Relaxed point defects in BeSiP2 (I-42d)

Each is one defect in a periodic cell, named by the atoms that it adds and removes. Nearby atoms may have rearranged, and its site needn't be the most stable one. Unless it was free, the lattice is the bulk crystal's, which may come from another functional.

One Be vacancy (Be15P32Si16), relaxed in r2SCAN:
63
Lattice="-10.2334 0 0 0 -10.2334 0 15.3502 15.3502 10.201" pbc="T T T"
Si -7.696 -7.693 0.017
Be -5.119 -5.117 0
Be -0.002 -5.117 -0.001
Si -2.542 -2.541 0.016
Be -5.118 0 0
P -1.188 -1.259 1.247
P 1.184 1.258 1.247
P -6.32 -6.397 1.276
P -1.212 -6.399 1.27
P -3.918 -3.837 1.276
P 1.208 -3.835 1.27
P -6.336 -1.277 1.27
P -3.902 1.277 1.27
Si -2.56 -5.116 2.542
Si 2.556 -5.118 2.542
Be -5.125 -2.554 2.546
Be 0.002 -2.538 2.532
Si -2.544 -0.024 2.524
Si 2.54 0.024 2.524
Be -0.006 2.538 2.532
Be -5.113 2.553 2.546
P -1.282 -3.761 3.819
P 3.832 -3.767 3.826
P -3.842 -1.351 3.823
P 1.282 -1.342 3.819
P -1.286 1.341 3.82
P 3.838 1.351 3.823
P -3.836 3.767 3.826
P 1.278 3.76 3.819
Be 7.667 -2.557 5.095
Si -0.002 0 5.098
Si 5.115 0 5.1
Be 2.562 2.556 5.095
Be 7.671 2.553 5.106
Si -0.002 5.117 5.101
Si 5.115 5.117 5.103
Be 2.558 7.681 5.106
P 1.347 1.283 6.375
P 6.465 1.276 6.377
P 3.773 3.833 6.382
P 8.875 3.836 6.382
P 1.354 6.397 6.382
P 6.456 6.401 6.381
P 3.764 8.957 6.377
P 8.882 8.95 6.375
Si 5.138 2.574 7.677
Si 10.231 2.558 7.658
Be 2.577 5.113 7.67
Be 7.652 5.121 7.669
Si 5.09 7.66 7.677
Si 10.232 7.675 7.659
Be 2.561 10.24 7.654
Be 7.668 10.227 7.654
P 11.514 3.906 8.93
P 8.949 6.327 8.931
P 6.392 9.017 8.93
P 11.511 9.032 8.924
P 3.837 11.45 8.93
P 8.951 11.435 8.925
P 6.372 3.93 8.954
P 3.857 6.303 8.954
Si 12.808 7.657 10.184
Si 7.655 12.81 10.184
